Relaxed structures: P-6m2 NbN(10-10) on Pnma CaSnO3(010)

4 cells of NbN(10-10) on 1 of CaSnO3(010), with [0001] along [001]; the film is strained by −3.6% and −4.1% in the plane and +2.2% along its normal. The learned potential PET-MAD placed the film on the substrate, for up to three pairs of terminations. DFT then relaxed up to 6 Å on each side of the interface, with the rest of the substrate held and the rest of the film rigid, and the same atoms of each slab alone.

The interface (10 Ca, 20 N, 20 Nb, 30 O and 10 Sn atoms), relaxed in r2SCAN+rVV10:
90
Lattice="5.5101 0 0 0 5.6828 0 0 0 44.8" pbc="T T F"
O 3.226 2.615 6.874
O 5.038 5.455 6.876
Ca 2.883 0.353 7.064
Ca 5.385 3.196 7.064
O 1.038 1.751 8.44
O 1.718 4.591 8.441
Sn 0.018 0.011 8.832
Sn 2.738 2.852 8.831
O 3.804 1.102 9.253
O 4.463 3.944 9.253
O 0.571 0.222 10.807
Ca 5.439 2.531 10.82
O 2.184 3.063 10.807
Ca 2.826 5.372 10.82
O 3.842 1.141 12.349
O 4.423 3.982 12.349
Sn 0 0 12.775
Sn 2.755 2.841 12.775
O 1.087 1.7 13.2
O 1.668 4.542 13.2
Ca 2.678 0.306 14.746
O 3.325 2.624 14.746
Ca 0.077 3.147 14.746
O 4.94 5.465 14.746
O 1.087 1.7 16.292
O 1.668 4.542 16.292
Sn 0 0 16.718
Sn 2.755 2.841 16.718
O 3.842 1.141 17.143
O 4.423 3.982 17.143
O 0.57 0.218 18.689
Ca 5.433 2.535 18.689
O 2.185 3.059 18.689
Ca 2.832 5.377 18.689
O 3.849 1.147 20.217
O 4.416 3.988 20.217
Sn 2.761 2.836 20.653
Sn 5.504 5.678 20.653
O 1.101 1.685 21.088
O 1.653 4.526 21.088
Ca 2.65 0.269 22.639
O 3.362 2.648 22.62
Ca 0.105 3.11 22.639
O 4.903 5.489 22.62
O 1.277 1.568 24.101
O 1.477 4.41 24.101
Sn 5.499 0.068 24.561
Sn 2.765 2.91 24.56
O 4.067 1.416 25.082
O 4.196 4.258 25.082
N 0.064 0.026 26.757
N 2.682 0.012 26.847
N 0.073 2.854 26.847
N 2.691 2.867 26.757
Nb 4.129 1.439 27.321
Nb 4.136 4.28 27.321
Nb 1.377 1.441 27.527
Nb 1.379 4.283 27.526
N 2.763 1.445 29.21
N 5.504 1.434 29.214
N 2.761 4.276 29.214
N 5.503 4.286 29.21
Nb 1.379 0.018 30.114
Nb 4.131 0.019 30.078
Nb 1.376 2.86 30.114
Nb 4.134 2.86 30.078
N 0 0.019 31.827
N 2.755 0.019 31.827
N 0 2.86 31.827
N 2.755 2.86 31.827
Nb 1.378 1.439 32.717
Nb 4.133 1.439 32.717
Nb 1.378 4.28 32.717
Nb 4.133 4.28 32.717
N 2.753 1.438 34.443
N 5.508 1.438 34.443
N 2.753 4.279 34.443
N 5.508 4.279 34.443
Nb 1.377 0.017 35.33
Nb 4.131 0.017 35.33
Nb 1.377 2.858 35.33
Nb 4.131 2.858 35.33
N 2.752 0.015 37.023
N 5.507 0.015 37.023
N 2.752 2.857 37.023
N 5.507 2.857 37.023
Nb 1.378 1.438 37.938
Nb 4.133 1.438 37.938
Nb 1.378 4.279 37.938
Nb 4.133 4.279 37.938

The slab of Pnma CaSnO3(010) alone (10 Ca, 30 O and 10 Sn atoms), relaxed in r2SCAN+rVV10:
50
Lattice="5.5101 0 0 0 5.6828 0 0 0 32" pbc="T T F"
O 3.226 2.615 6.947
O 5.038 5.455 6.948
Ca 2.883 0.353 7.136
Ca 5.385 3.196 7.137
O 1.038 1.751 8.512
O 1.718 4.591 8.513
Sn 0.018 0.011 8.905
Sn 2.738 2.852 8.904
O 3.804 1.102 9.325
O 4.463 3.944 9.325
O 0.571 0.222 10.879
Ca 5.439 2.531 10.893
O 2.184 3.063 10.879
Ca 2.826 5.372 10.893
O 3.842 1.141 12.422
O 4.423 3.982 12.422
Sn 0 0 12.847
Sn 2.755 2.841 12.847
O 1.087 1.7 13.273
O 1.668 4.542 13.273
Ca 2.678 0.306 14.818
O 3.325 2.624 14.818
Ca 0.077 3.147 14.818
O 4.94 5.465 14.818
O 1.087 1.7 16.364
O 1.668 4.542 16.364
Sn 0 0 16.79
Sn 2.755 2.841 16.79
O 3.842 1.141 17.215
O 4.423 3.982 17.215
O 0.57 0.218 18.761
Ca 5.433 2.535 18.761
O 2.185 3.059 18.761
Ca 2.832 5.377 18.761
O 3.857 1.15 20.282
O 4.408 3.991 20.282
Sn 2.756 2.832 20.722
Sn 5.509 5.673 20.722
O 1.1 1.679 21.189
O 1.655 4.52 21.19
O 3.339 2.622 22.679
O 4.925 5.463 22.679
Ca 2.643 0.283 22.77
Ca 0.111 3.125 22.77
O 1.178 1.602 24.303
O 1.577 4.443 24.303
Sn 5.414 0.024 24.628
Sn 2.851 2.865 24.628
O 3.776 1.106 25.043
O 4.487 3.949 25.044

The strained slab of P-6m2 NbN(10-10) alone (20 N and 20 Nb atoms), relaxed in r2SCAN+rVV10:
40
Lattice="5.5101 0 0 0 5.6828 0 0 0 25.6" pbc="T T F"
N 0 0.014 7.221
N 2.755 0.014 7.222
N 0 2.856 7.222
N 2.755 2.856 7.221
Nb 1.378 1.435 7.871
Nb 4.133 1.435 7.871
Nb 1.378 4.277 7.871
Nb 4.133 4.277 7.871
N 0 1.437 9.633
N 2.755 1.437 9.633
N 0 4.278 9.633
N 2.755 4.278 9.633
Nb 1.378 0.016 10.519
Nb 4.133 0.016 10.52
Nb 1.378 2.857 10.519
Nb 4.133 2.857 10.519
N 0.001 0.018 12.25
N 2.756 0.018 12.25
N 0.001 2.859 12.25
N 2.756 2.859 12.25
Nb 1.378 1.439 13.14
Nb 4.133 1.439 13.14
Nb 1.378 4.28 13.14
Nb 4.133 4.28 13.14
N 2.754 1.438 14.866
N 5.509 1.438 14.866
N 2.754 4.279 14.866
N 5.509 4.279 14.866
Nb 1.377 0.017 15.753
Nb 4.132 0.017 15.753
Nb 1.377 2.858 15.753
Nb 4.132 2.858 15.753
N 2.752 0.015 17.447
N 5.508 0.015 17.447
N 2.752 2.856 17.447
N 5.508 2.856 17.447
Nb 1.378 1.437 18.361
Nb 4.133 1.437 18.361
Nb 1.378 4.279 18.361
Nb 4.133 4.279 18.361

The interface (10 Ca, 20 N, 20 Nb, 30 O and 10 Sn atoms), relaxed in r2SCAN+rVV10:
90
Lattice="5.5101 0 0 0 5.6828 0 0 0 44.8" pbc="T T F"
O 3.768 1.106 6.662
O 4.495 3.949 6.661
Sn 5.419 0.029 7.073
Sn 2.847 2.871 7.072
O 1.173 1.613 7.41
O 1.582 4.454 7.412
Ca 2.654 0.288 8.944
Ca 0.101 3.129 8.944
O 3.332 2.624 9.026
O 4.933 5.465 9.027
O 1.091 1.69 10.53
O 1.663 4.531 10.531
Sn 2.755 2.835 10.985
Sn 0 5.676 10.985
O 3.842 1.141 11.408
O 4.423 3.982 11.408
O 0.57 0.218 12.954
Ca 5.433 2.535 12.954
O 2.185 3.059 12.954
Ca 2.832 5.377 12.954
O 3.842 1.141 14.5
O 4.423 3.982 14.5
Sn 0 0 14.925
Sn 2.755 2.841 14.925
O 1.087 1.7 15.351
O 1.668 4.542 15.351
Ca 2.678 0.306 16.897
O 3.325 2.624 16.897
Ca 0.077 3.147 16.897
O 4.94 5.465 16.897
O 1.087 1.7 18.443
O 1.668 4.542 18.443
Sn 0 0 18.868
Sn 2.755 2.841 18.868
O 3.842 1.141 19.294
O 4.423 3.982 19.294
O 0.614 0.212 20.818
Ca 5.441 2.512 20.798
Ca 2.853 5.359 20.807
O 2.192 3.051 20.859
O 3.869 1.07 22.352
O 4.487 3.936 22.378
Sn 2.778 2.82 22.813
Sn 0.034 5.637 22.762
O 1.099 1.626 23.266
O 1.67 4.517 23.296
O 3.331 2.556 24.687
Ca 0.005 3.041 24.661
Ca 2.712 0.419 24.764
O 5.025 5.412 24.831
Nb 5.265 5.42 26.76
N 1.197 1.145 27.054
N 1.163 3.966 27.074
N 3.881 1.115 27.209
N 3.92 3.993 27.243
Nb 2.533 2.554 27.851
Nb 5.284 2.547 27.975
Nb 2.51 5.381 28.058
N 1.13 2.537 29.647
N 3.923 2.536 29.669
N 1.21 5.38 29.749
N 3.827 5.38 29.77
Nb 5.278 1.108 30.538
Nb 5.277 3.967 30.544
Nb 2.522 1.114 30.593
Nb 2.522 3.96 30.591
N 1.145 1.115 32.294
N 3.9 1.115 32.294
N 1.145 3.956 32.294
N 3.9 3.956 32.294
Nb 2.522 2.535 33.184
Nb 5.277 2.535 33.184
Nb 2.522 5.377 33.184
Nb 5.277 5.377 33.184
N 1.143 2.534 34.91
N 3.898 2.534 34.91
N 1.143 5.375 34.91
N 3.898 5.375 34.91
Nb 2.521 1.113 35.798
Nb 5.276 1.113 35.798
Nb 2.521 3.954 35.798
Nb 5.276 3.954 35.798
N 1.142 1.111 37.491
N 3.897 1.111 37.491
N 1.142 3.953 37.491
N 3.897 3.953 37.491
Nb 2.522 2.534 38.406
Nb 5.277 2.534 38.406
Nb 2.522 5.375 38.406
Nb 5.277 5.375 38.406

The slab of Pnma CaSnO3(010) alone (10 Ca, 30 O and 10 Sn atoms), relaxed in r2SCAN+rVV10:
50
Lattice="5.5101 0 0 0 5.6828 0 0 0 32" pbc="T T F"
O 3.768 1.106 6.947
O 4.495 3.949 6.946
Sn 5.419 0.029 7.358
Sn 2.847 2.871 7.358
O 1.173 1.613 7.696
O 1.582 4.454 7.697
Ca 2.654 0.288 9.229
Ca 0.101 3.129 9.229
O 3.332 2.624 9.312
O 4.933 5.465 9.312
O 1.091 1.69 10.816
O 1.663 4.531 10.817
Sn 2.755 2.835 11.27
Sn 0 5.676 11.271
O 3.842 1.141 11.694
O 4.423 3.982 11.694
O 0.57 0.218 13.24
Ca 5.433 2.535 13.24
O 2.185 3.059 13.24
Ca 2.832 5.377 13.24
O 3.842 1.141 14.786
O 4.423 3.982 14.786
Sn 0 0 15.211
Sn 2.755 2.841 15.211
O 1.087 1.7 15.636
O 1.668 4.542 15.636
Ca 2.678 0.306 17.182
O 3.325 2.624 17.182
Ca 0.077 3.147 17.182
O 4.94 5.465 17.182
O 1.087 1.7 18.728
O 1.668 4.542 18.728
Sn 0 0 19.154
Sn 2.755 2.841 19.154
O 3.842 1.141 19.579
O 4.423 3.982 19.579
O 0.569 0.223 21.119
Ca 5.437 2.53 21.109
O 2.185 3.064 21.119
Ca 2.828 5.371 21.109
O 3.805 1.107 22.673
O 4.459 3.948 22.672
Sn 0.017 0.014 23.098
Sn 2.737 2.855 23.098
O 1.037 1.752 23.486
O 1.716 4.593 23.487
Ca 2.883 0.36 24.854
Ca 5.381 3.201 24.854
O 3.233 2.609 25.048
O 5.031 5.451 25.048
